Relaxed structures from a DFT study of the step Hf-O-H* + SiH3(NiPr2) → Hf-O-SiH3* + HNiPr2 (earlier: HfCl4 binds at O-H and loses Cl as HCl, then H2O replaces the grafted group's Cl with OH, releasing HCl (three times)) on α-cristobalite SiO2(101) with 4.9 single silanols per nm²

They can include metastable forms, forms that only their symmetry keeps from distorting, and reference structures, such as a clean host or a free molecule. Many lattices were held, and may come from another functional. Learned potentials proposed many of the starting structures, and made any amorphous part.

A slab (20 H, 1 Hf, 67 O and 33 Si atoms), relaxed in r2SCAN+rVV10 with the first 40 atoms held:
121
Lattice="12.8567 0 0 -2.0524 12.6918 0 0 0 23" pbc="T T F"
H 7.08 2.814 4.75
H 3.353 5.987 4.75
H -0.375 9.16 4.75
H 8.755 12.333 4.75
H 1.73 0.184 5.224
H 10.859 3.357 5.224
H 7.132 6.53 5.224
H 3.405 9.703 5.224
O 5.86 1.102 6.082
Si 6.589 2.542 6.105
O 2.133 4.275 6.082
Si 2.862 5.715 6.105
O 11.262 7.448 6.082
Si -0.866 8.888 6.105
O 7.535 10.621 6.082
Si 8.264 12.061 6.105
O 9.266 0.518 6.524
O 5.539 3.691 6.524
O 1.812 6.864 6.524
O 10.942 10.037 6.524
Si 2.254 0.294 6.593
O 0 2.816 6.648
Si 11.383 3.467 6.593
O 9.129 5.989 6.648
Si 7.656 6.64 6.593
O 5.402 9.162 6.648
Si 3.929 9.813 6.593
O 1.675 12.335 6.648
O 2.383 1.84 7.04
O 11.512 5.013 7.04
O 7.785 8.186 7.04
O 4.058 11.358 7.04
Si 5.232 0.017 7.095
Si 1.505 3.19 7.095
Si 10.634 6.363 7.095
Si 6.907 9.536 7.095
O 7.806 2.577 7.164
O 4.078 5.75 7.164
O 0.351 8.923 7.164
O 9.48 12.096 7.164
Si 9.109 1.721 7.599
O 10.409 2.677 7.616
Si 5.377 4.892 7.604
O 6.68 5.848 7.615
Si 1.649 8.062 7.599
O 2.952 9.02 7.617
Si 10.78 11.238 7.6
O -0.773 12.193 7.616
O 5.247 0.666 8.575
O 1.545 3.839 8.57
O 10.64 7.011 8.574
O 6.925 10.158 8.586
O 8.944 1.133 9.099
O 5.184 4.315 9.1
O 1.441 7.455 9.08
O 10.58 10.661 9.093
Si 4.583 0.429 10.024
O 0.107 2.173 9.983
Si 0.886 3.594 10.017
O 9.204 5.379 10.032
Si 9.998 6.791 10.037
Si 6.295 9.915 10.047
O 1.772 11.693 10.002
O 5.474 8.526 10.062
O 3.582 1.63 10.4
O -0.138 4.795 10.352
O 8.996 8.007 10.391
O 5.288 11.145 10.387
Si 9.462 1.382 10.615
Si 5.691 4.523 10.626
Si 1.954 7.658 10.601
Si -1.749 10.87 10.611
O 7.157 3.88 10.832
O 3.42 7.02 10.812
O -0.287 10.214 10.798
O 10.92 0.751 10.882
O 2.104 9.23 10.945
O 9.567 2.948 10.965
O 5.823 6.087 11.002
O -1.596 12.438 10.971
O 5.778 0.449 11.129
Si 12.475 1.118 11.118
O 2.041 3.612 11.148
Si 8.688 4.298 11.127
O 11.184 6.795 11.136
Si 1.252 10.597 11.086
Si 4.946 7.435 11.153
O 7.455 9.96 11.169
Si 5.076 12.335 11.446
Si 3.365 2.77 11.546
Si -0.367 5.918 11.501
O 8.397 0.616 11.581
O 4.653 3.749 11.597
O 0.913 6.909 11.588
Si 8.802 9.13 11.552
O 10.064 10.137 11.597
O -0.148 1.779 12.589
O 8.813 4.894 12.628
O 5.196 7.996 12.646
O 1.517 11.196 12.556
H 0.757 1.736 12.932
O -0.704 5.205 12.923
O 4.751 11.661 12.937
O 3.028 2.12 12.986
H 9.697 5.108 12.952
O 8.66 8.49 13.028
H -0.356 4.318 13.07
H 4.598 8.593 13.143
H 7.882 7.948 13.194
H 5.292 10.906 13.214
H 3.725 1.636 13.483
Hf 2.715 11.402 14.068
O 4.988 0.671 14.28
H 5.753 1.247 14.338
O 3.854 9.744 14.31
H 3.628 9.143 15.025
O 1.577 11.051 15.583
H -0.911 10.858 16.119
Si 0.434 10.899 16.739
H 0.662 9.644 17.497
H 0.509 12.046 17.675

A slab (20 H, 1 Hf, 67 O and 33 Si atoms), relaxed in rev-vdW-DF2 with the first 40 atoms held:
121
Lattice="12.8567 0 0 -2.0524 12.6918 0 0 0 23" pbc="T T F"
H 7.08 2.814 4.75
H 3.353 5.987 4.75
H -0.375 9.16 4.75
H 8.755 12.333 4.75
H 1.73 0.184 5.224
H 10.859 3.357 5.224
H 7.132 6.53 5.224
H 3.405 9.703 5.224
O 5.86 1.102 6.082
Si 6.589 2.542 6.105
O 2.133 4.275 6.082
Si 2.862 5.715 6.105
O 11.262 7.448 6.082
Si -0.866 8.888 6.105
O 7.535 10.621 6.082
Si 8.264 12.061 6.105
O 9.266 0.518 6.524
O 5.539 3.691 6.524
O 1.812 6.864 6.524
O 10.942 10.037 6.524
Si 2.254 0.294 6.593
O 0 2.816 6.648
Si 11.383 3.467 6.593
O 9.129 5.989 6.648
Si 7.656 6.64 6.593
O 5.402 9.162 6.648
Si 3.929 9.813 6.593
O 1.675 12.335 6.648
O 2.383 1.84 7.04
O 11.512 5.013 7.04
O 7.785 8.186 7.04
O 4.058 11.358 7.04
Si 5.232 0.017 7.095
Si 1.505 3.19 7.095
Si 10.634 6.363 7.095
Si 6.907 9.536 7.095
O 7.806 2.577 7.164
O 4.078 5.75 7.164
O 0.351 8.923 7.164
O 9.48 12.096 7.164
Si 9.11 1.716 7.62
O 10.418 2.679 7.648
Si 5.378 4.887 7.626
O 6.69 5.849 7.647
Si 1.65 8.057 7.621
O 2.961 9.022 7.649
Si 10.781 11.233 7.622
O -0.763 12.193 7.648
O 5.248 0.676 8.588
O 1.548 3.851 8.58
O 10.64 7.024 8.585
O 6.927 10.169 8.597
O 8.935 1.113 9.126
O 5.172 4.295 9.128
O 1.432 7.437 9.11
O 10.562 10.646 9.123
Si 4.574 0.433 10.044
O 0.115 2.156 10.003
Si 0.88 3.598 10.035
O 1.774 11.677 10.022
O 9.206 5.369 10.054
Si 9.989 6.8 10.057
O 5.474 8.513 10.084
Si 6.285 9.923 10.066
O 3.547 1.632 10.417
O -0.171 4.796 10.364
O 8.963 8.014 10.41
O 5.252 11.151 10.4
Si 9.48 1.36 10.648
Si 1.967 7.631 10.64
Si -1.739 10.845 10.646
Si 5.707 4.498 10.66
O 3.435 6.965 10.844
O -0.276 10.152 10.811
O 10.937 0.694 10.909
O 7.174 3.822 10.852
O 9.622 2.935 11.001
O 5.873 6.071 11.041
O 2.15 9.212 10.991
O -1.544 12.419 11.017
Si 1.263 10.574 11.12
O 5.765 0.479 11.173
Si 12.496 1.097 11.158
O 2.034 3.646 11.185
Si 8.705 4.277 11.165
O 11.177 6.829 11.173
Si 4.964 7.414 11.193
O 7.441 9.995 11.21
Si -0.384 5.914 11.539
Si 5.063 12.338 11.485
O 8.406 0.609 11.636
Si 3.35 2.771 11.587
O 0.921 6.891 11.647
Si 8.783 9.132 11.598
O 4.664 3.735 11.655
O 10.071 10.125 11.659
O -0.14 1.773 12.639
O 1.503 11.184 12.603
O 8.811 4.872 12.681
O 5.217 7.977 12.7
H 0.777 1.733 12.985
O 2.99 2.112 13.033
H 9.705 5.077 13.016
O -0.751 5.185 12.962
O 4.729 11.657 12.987
H -0.405 4.284 13.102
O 8.617 8.48 13.08
H 7.795 7.984 13.243
H 4.608 8.581 13.199
H 5.296 10.913 13.276
H 3.692 1.621 13.542
Hf 2.686 11.378 14.139
O 4.943 0.659 14.366
O 3.852 9.725 14.38
H 5.716 1.238 14.451
H 3.636 9.115 15.106
O 1.527 11.01 15.642
H -0.984 10.844 16.163
Si 0.363 10.879 16.803
H 0.582 9.621 17.577
H 0.448 12.046 17.73

A slab (20 H, 1 Hf, 67 O and 33 Si atoms), relaxed in PBEsol with the first 40 atoms held:
121
Lattice="12.8567 0 0 -2.0524 12.6918 0 0 0 23" pbc="T T F"
H 7.08 2.814 4.75
H 3.353 5.987 4.75
H -0.375 9.16 4.75
H 8.755 12.333 4.75
H 1.73 0.184 5.224
H 10.859 3.357 5.224
H 7.132 6.53 5.224
H 3.405 9.703 5.224
O 5.86 1.102 6.082
Si 6.589 2.542 6.105
O 2.133 4.275 6.082
Si 2.862 5.715 6.105
O 11.262 7.448 6.082
Si -0.866 8.888 6.105
O 7.535 10.621 6.082
Si 8.264 12.061 6.105
O 9.266 0.518 6.524
O 5.539 3.691 6.524
O 1.812 6.864 6.524
O 10.942 10.037 6.524
Si 2.254 0.294 6.593
O 0 2.816 6.648
Si 11.383 3.467 6.593
O 9.129 5.989 6.648
Si 7.656 6.64 6.593
O 5.402 9.162 6.648
Si 3.929 9.813 6.593
O 1.675 12.335 6.648
O 2.383 1.84 7.04
O 11.512 5.013 7.04
O 7.785 8.186 7.04
O 4.058 11.358 7.04
Si 5.232 0.017 7.095
Si 1.505 3.19 7.095
Si 10.634 6.363 7.095
Si 6.907 9.536 7.095
O 7.806 2.577 7.164
O 4.078 5.75 7.164
O 0.351 8.923 7.164
O 9.48 12.096 7.164
Si 9.113 1.719 7.614
O 10.415 2.681 7.636
Si 5.38 4.891 7.621
O 6.687 5.851 7.634
Si 1.652 8.06 7.616
O 2.958 9.023 7.637
Si 10.783 11.237 7.616
O -0.764 12.193 7.636
O 5.24 0.655 8.591
O 1.553 3.846 8.576
O 10.636 7.011 8.586
O 6.908 10.156 8.6
O 8.962 1.127 9.125
O 5.196 4.319 9.132
O 1.444 7.455 9.109
O 10.576 10.675 9.125
O 0.111 2.168 9.994
Si 0.884 3.601 10.027
Si 4.58 0.441 10.054
O 9.165 5.404 10.066
Si 9.987 6.807 10.059
O 5.446 8.542 10.116
Si 6.282 9.93 10.075
O 1.769 11.697 10.079
O -0.161 4.801 10.344
O 3.569 1.651 10.413
O 8.995 8.043 10.407
O 5.274 11.171 10.422
Si 9.478 1.4 10.648
Si 1.947 7.648 10.646
Si 5.692 4.534 10.673
Si -1.754 10.885 10.654
O -0.296 10.201 10.849
O 7.155 3.875 10.915
O 3.415 7.004 10.878
O 10.933 0.763 10.961
O 9.593 2.974 10.98
O 2.106 9.224 11.005
O -1.573 12.452 11.033
O 5.837 6.102 11.057
O 5.78 0.499 11.165
Si 12.498 1.142 11.175
O 2.032 3.647 11.174
Si 8.693 4.316 11.186
O 11.173 6.81 11.17
Si 4.941 7.446 11.226
O 7.445 9.995 11.203
Si 1.244 10.591 11.158
Si -0.387 5.902 11.525
Si 5.076 12.368 11.486
O 8.408 0.647 11.63
Si 3.349 2.782 11.579
O 0.902 6.893 11.637
Si 8.79 9.149 11.593
O 4.645 3.763 11.651
O 10.057 10.162 11.658
O -0.087 1.838 12.634
O 8.866 4.889 12.698
O 5.206 7.991 12.73
O 1.497 11.163 12.654
H 0.851 1.818 12.932
O -0.747 5.152 12.935
O 2.98 2.121 13.016
H -0.429 4.233 13.031
H 9.782 5.083 12.983
O 4.74 11.723 12.999
O 8.623 8.503 13.072
H 7.792 8.019 13.229
H 4.637 8.652 13.221
H 5.253 10.938 13.293
H 3.677 1.6 13.518
Hf 2.737 11.409 14.117
O 4.886 0.696 14.3
O 3.951 9.778 14.313
H 5.627 1.309 14.418
H 3.773 9.193 15.068
O 1.725 10.993 15.703
H -0.676 10.676 16.57
Si 0.746 10.819 17.013
H 1.156 9.594 17.774
H 0.877 12.014 17.905
